Relaxed structures: LiSb3O4Cl2

Films of LiSb3O4Cl2 with (110) faces were cut to different thicknesses. Each has the bulk's composition, and bare surfaces. Indices refer to the conventional cell of the ordered crystal (Amm2). The in-plane lattice was held at the bulk's, and all atoms relaxed.

LiSb3O4Cl2 (Amm2), relaxed in r2SCAN+rVV10:
{"group": "Amm2", "cell": {"a": 5.275, "b": 5.287, "c": 11.61}, "sites": [["Cl", "2a", 0, 0, 0.6884], ["Cl", "2b", 0.5, 0, 0.1779], ["Li", "2a", 0, 0, 0.0059], ["O", "8f", 0.2552, 0.2438, 0.4349], ["Sb", "2a", 0, 0, 0.342], ["Sb", "2b", 0.5, 0, 0.5316], ["Sb", "2b", 0.5, 0, 0.8442]]}

The (110) surface of LiSb3O4Cl2 (Amm2), 3.7 Å film, relaxed in HSE06:
20
Lattice="7.4769 0 0 0 11.8237 0 0 0 14.9461" pbc="T T F"
Sb 2.384 1.466 6.107
Sb 5.937 1.358 6.177
O 4.088 0.496 6.407
O 7.425 0.024 6.522
Cl 0.241 3.63 6.544
Cl 3.702 3.558 6.483
Sb 1.63 6.1 6.482
Li 5.267 6.585 6.624
O 3.373 7.232 6.799
O 7.342 7.033 6.953
O 1.994 1.122 7.994
O 5.964 1.32 8.147
Li 4.069 0.673 8.322
O 1.911 5.936 8.424
Cl 1.618 9.542 8.402
Sb 0.229 0.188 8.464
O 5.249 6.408 8.54
Cl 5.635 9.47 8.464
Sb 3.4 7.27 8.769
Sb 6.953 7.377 8.839

The (110) surface of LiSb3O4Cl2 (Amm2), 3.7 Å film, relaxed in PBEsol:
20
Lattice="7.4768 0 0 0 11.5561 0 0 0 14.9461" pbc="T T F"
Sb 2.239 1.442 6.161
Sb 5.819 1.402 6.225
O 3.985 0.457 6.368
O 7.463 0.139 6.493
Sb 1.695 5.914 6.463
Cl 3.677 3.576 6.553
Li 5.376 6.25 6.639
Cl 0.2 3.584 6.704
O 3.501 7.004 6.755
O 7.362 6.867 6.867
O 1.975 1.089 8.079
O 5.835 1.226 8.192
Cl 1.66 9.362 8.243
Li 3.96 0.472 8.307
Cl 5.659 9.354 8.393
Sb 0.164 0.136 8.483
O 1.874 5.917 8.453
O 5.351 6.235 8.579
Sb 3.517 7.18 8.721
Sb 7.097 7.22 8.785

The (110) surface of LiSb3O4Cl2 (Amm2), 3.7 Å film, relaxed in r2SCAN:
20
Lattice="7.495 0 0 0 11.7717 0 0 0 14.9461" pbc="T T F"
Sb 5.956 1.409 6.227
Sb 2.4 1.498 6.167
O 4.104 0.507 6.393
O 0.002 0.103 6.506
Sb 1.61 6.029 6.473
Li 5.266 6.391 6.615
Cl 3.728 3.609 6.659
Cl 0.217 3.662 6.836
O 3.398 7.14 6.757
O 7.319 6.97 6.9
O 2.04 1.084 8.046
Cl 1.647 9.547 8.11
O 5.961 1.255 8.189
Li 4.093 0.505 8.331
Cl 5.631 9.495 8.287
O 1.862 5.989 8.44
Sb 0.254 0.143 8.473
O 5.255 6.393 8.553
Sb 3.403 7.294 8.72
Sb 6.959 7.384 8.78

The (110) surface of LiSb3O4Cl2 (Amm2), 3.7 Å film, relaxed in r2SCAN+rVV10:
20
Lattice="7.4691 0 0 0 11.6051 0 0 0 14.9461" pbc="T T F"
Sb 5.897 1.379 6.239
Sb 2.347 1.463 6.188
O 4.051 0.469 6.42
Sb 1.634 5.949 6.441
O 7.465 0.101 6.534
Li 5.287 6.282 6.591
Cl 3.705 3.576 6.67
O 3.42 7.047 6.744
Cl 0.181 3.625 6.829
O 7.323 6.898 6.868
O 2.004 1.096 8.078
Cl 1.677 9.428 8.117
O 5.907 1.245 8.202
Cl 5.622 9.378 8.276
Li 4.04 0.48 8.355
O 1.861 5.904 8.412
Sb 0.223 0.147 8.505
O 5.276 6.272 8.526
Sb 3.43 7.182 8.707
Sb 6.98 7.265 8.758

The (110) surface of LiSb3O4Cl2 (Amm2), 5.6 Å film, relaxed in HSE06 (doubtful: the cell's symmetry or starting geometry may have kept it from a lower structure):
30
Lattice="7.4769 0 0 0 11.8237 0 0 0 16.8153" pbc="T T F"
Cl 1.853 10.587 5.634
Sb 2.132 1.042 6.168
Li 5.599 6.837 6.288
O 4.045 0.655 6.533
Cl 5.602 9.207 6.49
O 0.235 6.706 6.608
O 3.496 6.708 6.628
O 7.193 0.674 6.739
Sb 1.86 5.621 6.799
Sb 5.597 1.844 6.909
O 1.894 0.679 8.139
O 5.604 6.599 8.244
Cl 3.732 3.399 8.408
Cl 7.47 3.554 8.408
Sb 3.732 7.744 8.408
Sb 7.47 7.717 8.408
Sb 7.47 11.378 8.408
Li 3.732 11.636 8.408
O 1.86 6.599 8.571
O 5.57 0.679 8.676
Sb 1.867 1.844 9.906
Sb 5.604 5.621 10.017
O 0.271 0.674 10.076
O 3.968 6.708 10.188
O 7.229 6.706 10.208
O 3.419 0.655 10.282
Cl 1.861 9.207 10.326
Li 1.865 6.837 10.527
Sb 5.332 1.042 10.648
Cl 5.611 10.587 11.181

The (110) surface of LiSb3O4Cl2 (Amm2), 5.6 Å film, relaxed in PBEsol (doubtful: the cell's symmetry or starting geometry may have kept it from a lower structure):
30
Lattice="7.4768 0 0 0 11.5561 0 0 0 16.8153" pbc="T T F"
Cl 1.836 10.221 5.831
Sb 2.085 1.013 6.176
Li 5.6 6.655 6.296
O 4.038 0.647 6.487
O 0.221 6.576 6.56
O 3.511 6.558 6.588
Cl 5.59 9.091 6.625
O 7.221 0.677 6.71
Sb 1.854 5.463 6.767
Sb 5.588 1.85 6.9
O 1.915 0.671 8.17
O 5.61 6.414 8.244
Cl 3.732 3.391 8.408
Cl 7.47 3.534 8.408
Sb 3.732 7.589 8.408
Sb 7.47 7.567 8.408
Sb 7.47 11.072 8.408
Li 3.732 11.308 8.408
O 5.549 0.671 8.645
O 1.854 6.414 8.571
Sb 1.876 1.85 9.915
Sb 5.61 5.463 10.048
O 0.243 0.677 10.105
O 3.953 6.558 10.227
Cl 1.874 9.091 10.191
O 3.426 0.647 10.328
O 7.242 6.576 10.255
Li 1.863 6.655 10.519
Sb 5.379 1.013 10.639
Cl 5.628 10.221 10.985

The (110) surface of LiSb3O4Cl2 (Amm2), 5.6 Å film, relaxed in r2SCAN (doubtful: the cell's symmetry or starting geometry may have kept it from a lower structure):
30
Lattice="7.495 0 0 0 11.7717 0 0 0 16.8153" pbc="T T F"
Cl 1.865 10.468 5.742
Sb 2.136 1.018 6.166
Li 5.61 6.811 6.277
O 4.056 0.637 6.534
Cl 5.612 9.207 6.491
O 0.23 6.686 6.598
O 3.509 6.698 6.616
O 7.213 0.673 6.725
Sb 1.868 5.6 6.784
Sb 5.608 1.844 6.895
O 1.899 0.688 8.147
O 5.615 6.571 8.242
Cl 3.741 3.411 8.408
Cl 7.489 3.557 8.408
Sb 3.741 7.733 8.408
Sb 7.489 7.696 8.408
Sb 7.489 11.32 8.408
Li 3.741 11.527 8.408
O 1.867 6.571 8.573
O 5.583 0.688 8.669
Sb 1.874 1.844 9.921
Sb 5.614 5.6 10.032
O 0.269 0.673 10.09
O 3.973 6.698 10.2
O 7.252 6.686 10.218
O 3.426 0.637 10.281
Cl 1.87 9.207 10.325
Li 1.872 6.811 10.538
Sb 5.346 1.018 10.649
Cl 5.617 10.468 11.073

The (110) surface of LiSb3O4Cl2 (Amm2), 5.6 Å film, relaxed in r2SCAN+rVV10 (doubtful: the cell's symmetry or starting geometry may have kept it from a lower structure):
30
Lattice="7.4691 0 0 0 11.6051 0 0 0 16.8153" pbc="T T F"
Cl 1.861 10.254 5.841
Sb 2.112 0.995 6.175
Li 5.588 6.709 6.279
O 4.038 0.627 6.535
Cl 5.59 9.119 6.512
O 0.225 6.591 6.593
O 3.5 6.614 6.608
O 7.197 0.665 6.716
Sb 1.865 5.507 6.772
Sb 5.587 1.834 6.885
O 1.89 0.695 8.157
O 5.593 6.468 8.247
Cl 3.728 3.402 8.408
Cl 7.463 3.531 8.408
Sb 3.728 7.639 8.408
Sb 7.463 7.591 8.408
Sb 7.463 11.141 8.408
Li 3.728 11.333 8.408
O 1.863 6.468 8.568
O 5.566 0.695 8.658
Sb 1.869 1.834 9.93
Sb 5.591 5.507 10.043
O 0.259 0.665 10.099
O 3.957 6.614 10.207
O 7.232 6.591 10.222
O 3.418 0.627 10.28
Cl 1.866 9.119 10.303
Li 1.868 6.709 10.536
Sb 5.344 0.995 10.641
Cl 5.595 10.254 10.974

The (110) surface of LiSb3O4Cl2 (Amm2), 7.5 Å film, relaxed in HSE06:
40
Lattice="7.4769 0 0 0 11.8237 0 0 0 18.6845" pbc="T T F"
Cl 2.546 10.859 5.057
Cl 5.233 8.414 5.65
Sb 2.703 1.165 6.074
O 2.738 6.494 6.081
O 0.031 0.528 6.528
O 4.585 0.803 6.648
Li 4.949 5.725 6.6
Sb 6.163 1.941 6.805
O 6.969 6.163 6.931
Sb 1.327 5.322 6.988
Sb 3.055 7.901 7.412
Cl 4.015 3.784 7.62
Sb 6.524 7.882 7.838
O 2.264 0.644 7.914
O 4.719 6.981 8.186
O 1.762 6.672 8.385
Sb 0.494 11.701 8.375
Li 4.076 0.237 8.525
O 6.484 1.302 8.712
Cl 4.989 10.009 9.22
Cl 0.602 4.097 9.464
O 6.584 7.214 9.973
Li 1.515 6.149 10.16
O 3.83 0.76 10.3
Sb 5.098 5.789 10.31
O 0.872 1.069 10.498
Sb 6.545 1.97 10.847
O 3.327 6.555 10.771
Cl 1.576 9.696 11.065
Sb 2.536 1.989 11.273
Sb 4.265 11.234 11.696
O 6.099 0.251 11.754
Sb 6.905 7.853 11.879
O 1.006 6.714 12.036
Li 0.643 11.636 12.084
O 5.56 6.439 12.156
O 2.853 0.582 12.603
Sb 2.888 7.077 12.61
Cl 0.358 2.502 13.035
Cl 3.045 4.948 13.627

The (110) surface of LiSb3O4Cl2 (Amm2), 7.5 Å film, relaxed in PBEsol:
40
Lattice="7.4768 0 0 0 11.5561 0 0 0 18.6845" pbc="T T F"
Cl 2.405 10.451 5.238
Cl 5.199 8.442 5.829
O 2.944 6.419 6.1
Sb 2.726 1.057 6.24
Li 4.896 5.712 6.5
O 4.696 0.691 6.631
O 0.279 0.781 6.784
Sb 1.368 5.232 6.822
O 6.945 6.042 6.778
Sb 6.158 1.97 6.981
Sb 3.146 7.846 7.46
Cl 3.857 3.722 7.698
Sb 6.735 7.68 7.907
O 2.483 0.418 8.101
O 1.608 6.627 8.247
O 4.788 6.812 8.294
Sb 0.612 11.393 8.571
Li 4.339 0.163 8.653
O 6.227 1.081 8.82
Cl 0.49 3.842 9.058
Cl 5.101 9.62 9.626
O 6.841 6.859 9.865
Li 1.252 5.941 10.032
Sb 4.98 5.615 10.114
O 3.984 0.849 10.437
O 0.803 1.034 10.39
O 3.108 6.196 10.583
Sb 6.333 1.902 10.778
Cl 1.734 9.5 10.987
Sb 2.445 2.068 11.225
Sb 6.91 7.748 11.704
O 6.123 0.264 11.906
O 5.312 6.559 11.901
Sb 4.223 11.01 11.862
O 0.895 6.469 12.054
Li 0.695 11.49 12.185
Sb 2.865 6.835 12.444
O 2.647 0.641 12.584
Cl 0.392 2.664 12.856
Cl 3.187 4.673 13.447

The (110) surface of LiSb3O4Cl2 (Amm2), 7.5 Å film, relaxed in r2SCAN:
40
Lattice="7.495 0 0 0 11.7717 0 0 0 18.6845" pbc="T T F"
Cl 2.487 10.734 5.168
Cl 5.203 8.508 5.797
O 2.875 6.516 6.12
Sb 2.754 1.117 6.159
Li 4.88 5.774 6.541
O 4.688 0.755 6.625
O 0.208 0.733 6.686
Sb 6.188 1.985 6.921
Sb 1.34 5.32 6.877
O 6.968 6.155 6.874
Sb 3.084 7.905 7.501
Cl 3.918 3.793 7.688
Sb 6.648 7.825 7.907
O 2.432 0.531 8.013
O 1.695 6.641 8.332
O 4.763 6.944 8.303
Sb 0.601 11.647 8.485
Li 4.302 0.181 8.583
O 6.319 1.157 8.78
Cl 0.529 3.96 9.177
Cl 5.076 9.846 9.507
O 6.781 7.042 9.904
Li 1.303 6.067 10.102
Sb 5.004 5.761 10.199
O 3.91 0.755 10.353
O 0.842 1.059 10.381
O 3.173 6.417 10.671
Sb 6.452 1.939 10.777
Cl 1.686 9.679 10.996
Sb 2.521 2.02 11.184
O 6.132 0.269 11.81
Sb 6.912 7.87 11.763
Sb 4.265 11.206 11.807
O 5.397 6.618 11.999
O 0.917 6.641 12.059
Li 0.725 11.66 12.144
Sb 2.851 7.003 12.525
O 2.73 0.63 12.564
Cl 0.402 2.623 12.887
Cl 3.118 4.848 13.517

The (110) surface of LiSb3O4Cl2 (Amm2), 7.5 Å film, relaxed in r2SCAN+rVV10:
40
Lattice="7.4691 0 0 0 11.6051 0 0 0 18.6845" pbc="T T F"
Cl 2.374 10.481 5.244
Cl 5.224 8.556 5.917
O 2.939 6.488 6.147
Sb 2.696 1.052 6.186
O 4.639 0.685 6.619
Li 4.902 5.731 6.551
O 0.202 0.722 6.715
Sb 1.38 5.274 6.83
O 6.977 6.112 6.841
Sb 6.121 1.938 6.915
Sb 3.12 7.842 7.569
Cl 3.873 3.736 7.731
O 2.407 0.481 8.048
Sb 6.704 7.741 7.95
O 1.701 6.554 8.326
O 4.802 6.847 8.331
Sb 0.565 11.445 8.512
Li 4.282 0.134 8.599
O 6.224 1.106 8.769
Cl 0.484 3.867 9.057
Cl 5.101 9.669 9.627
O 6.831 6.908 9.915
Li 1.304 5.936 10.085
Sb 5.02 5.643 10.173
O 3.884 0.751 10.359
O 0.783 1.045 10.353
O 3.178 6.283 10.636
Sb 6.35 1.939 10.734
Cl 1.712 9.538 10.954
Sb 2.465 2.04 11.115
O 6.077 0.31 11.844
Sb 6.933 7.74 11.77
Sb 4.206 11.077 11.854
O 5.383 6.524 11.969
O 0.947 6.487 12.066
Li 0.683 11.533 12.133
O 2.647 0.686 12.538
Sb 2.89 6.854 12.499
Cl 0.362 2.753 12.768
Cl 3.212 4.678 13.44
